Relaxed structures from a DFT study of the aqueous cleavage of the Si-O bond of SiH(OH)2-OSiH3 (a cluster model of hydrogen silsesquioxane) by acid hydrolysis with H3O⁺; 3 further explicit waters

They can include metastable forms and fragments. Learned potentials proposed many of the starting structures.

The reactants' complex (15 H, 7 O and 2 Si atoms, charge +1, singlet), relaxed in B3LYP-D4 in a continuum of water:
24
pbc="F F F"
O 0.871 0.114 -1.511
Si 1.622 -0.983 -0.563
O 0.467 -2.111 -0.175
O 2.206 -0.301 0.79
Si 1.961 0.415 2.258
O -1.987 0.766 1.178
O -2.045 -1.316 -0.265
O -0.213 2.264 -0.313
O -1.664 -0.373 -2.614
H 0.515 0.945 -1.092
H 2.717 -1.616 -1.306
H 0.705 -2.883 0.364
H 0.717 -0.109 2.87
H 3.124 0.104 3.119
H 1.845 1.88 2.07
H -1.342 1.362 0.724
H -2.051 -0.476 0.353
H -1.725 -1.021 -3.334
H -2.021 -0.963 -1.233
H -1.135 -1.727 -0.147
H 0.409 2.831 0.171
H -0.674 2.857 -0.928
H -1.596 0.574 2.046
H -0.703 -0.232 -2.462

The products' complex (15 H, 7 O and 2 Si atoms, charge +1, singlet), relaxed in B3LYP-D4 in a continuum of water:
24
pbc="F F F"
O -0.532 -1.935 -0.75
Si -1.519 -0.877 -1.479
O -0.767 0.071 -2.604
O -0.592 0.762 1.824
Si -0.722 -0.161 3.208
O 0.748 2.195 -1.706
O 2.059 -1.348 -0.101
O -2.065 0.184 -0.335
O 1.567 1.161 0.457
H 0.401 -1.715 -0.505
H -2.625 -1.635 -2.08
H -0.466 -0.321 -3.44
H -2.024 0.094 3.871
H 0.395 0.261 4.079
H -0.61 -1.603 2.883
H 0.222 1.479 -2.136
H 0.741 1.063 1.044
H 1.466 2.402 -2.325
H 2.399 -1.861 0.651
H 2.678 -1.517 -0.831
H -1.209 0.569 1.068
H -2.652 0.911 -0.596
H 1.844 0.215 0.236
H 1.261 1.605 -0.434

An intermediate (15 H, 7 O and 2 Si atoms, charge +1, singlet), relaxed in B3LYP-D4 in a continuum of water:
24
pbc="F F F"
O -0.795 0.639 -0.349
Si 0.286 0.001 0.707
O 1.611 -0.799 0.129
O -0.79 -1.576 0.666
Si -2.068 -1.913 -0.405
O 1.371 1.533 0.832
O -0.275 -3.299 2.465
O -0.392 2.807 -1.995
O 2.247 2.583 -1.314
H -0.803 3.65 -1.745
H 0.052 0.092 2.152
H 1.463 -1.706 -0.178
H -1.58 -1.809 -1.793
H -3.201 -1.006 -0.146
H -2.443 -3.309 -0.09
H -0.576 -2.275 1.397
H 1.018 2.267 1.364
H 1.786 1.941 -0.024
H 0.614 -3.675 2.36
H -0.278 -2.897 3.349
H -0.618 1.458 -0.868
H -0.724 2.617 -2.888
H 2.727 1.957 -1.879
H 1.37 2.718 -1.747
